Relaxed structures from a DFT study of the aqueous oxidation of the Si-Si bond of Si(BH3⁻)(SiH3)(OH)-SiH3 (a cluster model of silicon with boron) by peracetic acid; 3 further explicit waters, one-step oxidation

They can include metastable forms and fragments. Learned potentials proposed many of the starting structures.

The reactants' complex (1 B, 2 C, 20 H, 7 O and 3 Si atoms, charge -1, singlet), relaxed in B3LYP-D4 in a continuum of water:
33
pbc="F F F"
B -0.31 -0.799 2.259
Si 0.786 0.672 1.452
O 1.345 0.395 -0.148
Si -0.327 2.752 1.338
Si 2.732 1.206 2.686
O 0.162 1.251 -2.266
O -1.161 1.305 -1.725
C -1.81 0.124 -1.764
C -3.149 0.233 -1.108
O -1.33 -0.888 -2.24
O 1.865 -2.165 -0.843
O 1.124 -1.55 -3.469
O -0.754 -2.915 -0.201
H 0.354 -1.839 2.309
H -0.631 -0.44 3.397
H -1.329 -0.959 1.576
H 1.58 -0.553 -0.352
H 0.266 3.7 0.349
H -0.255 3.429 2.668
H -1.776 2.637 1.009
H 3.677 0.051 2.775
H 2.403 1.589 4.091
H 3.522 2.339 2.115
H 0.304 -1.146 -3.111
H -3.485 1.274 -1.032
H -3.048 -0.186 -0.093
H -3.873 -0.375 -1.667
H 1.748 -2.017 -1.81
H 1.001 -2.551 -0.569
H 1.633 -0.803 -3.818
H -1.121 -2.39 -0.935
H 0.694 0.941 -1.448
H -0.837 -2.321 0.575

The products' complex (1 B, 2 C, 20 H, 7 O and 3 Si atoms, charge -1, singlet), relaxed in B3LYP-D4 in a continuum of water:
33
pbc="F F F"
B -0.258 2.474 -2.459
Si 0.519 1.69 -0.815
O 1.591 0.431 -1.153
Si 1.676 3.138 0.664
Si -2.291 0.804 0.092
O -0.653 0.981 0.211
O 0.729 -3.214 0.341
C -0.475 -2.968 0.397
C -1.335 -3.293 1.583
O -1.123 -2.366 -0.582
O 0.425 -0.047 2.557
O 2.456 -1.036 0.964
O 0.42 -1.572 -2.525
H -1.125 3.292 -2.128
H 0.635 3.037 -3.102
H -0.763 1.564 -3.129
H 0.895 -0.812 -2.093
H 2.785 3.859 -0.03
H 0.773 4.192 1.215
H 2.29 2.452 1.84
H -2.962 2.117 0.27
H -2.724 -0.107 1.176
H -2.686 0.246 -1.222
H -0.008 0.351 1.768
H -1.528 -2.355 2.13
H -2.306 -3.694 1.262
H -0.824 -3.998 2.249
H 0.649 0.706 3.125
H 1.839 -0.672 1.644
H 2.022 -1.872 0.702
H 1.977 -0.063 -0.381
H -0.503 -2.096 -1.344
H -0.116 -1.169 -3.226

A reactant or product on its own (1 B, 10 H, 2 O and 3 Si atoms, charge -1, singlet), relaxed in B3LYP-D4 in a continuum of water:
16
pbc="F F F"
B -0.67 -1.688 -0.924
Si -0.604 -0.07 0.216
O -1.508 -0.27 1.633
Si -1.309 1.999 -0.708
O 0.958 0.322 0.745
Si 2.431 -0.397 0.76
H 0.029 -1.485 -1.924
H -1.836 -1.921 -1.261
H -0.21 -2.637 -0.274
H -1.551 0.485 2.239
H -0.459 2.405 -1.867
H -2.712 1.953 -1.217
H -1.254 3.131 0.267
H 2.408 -1.66 1.543
H 3.396 0.539 1.389
H 2.892 -0.707 -0.617
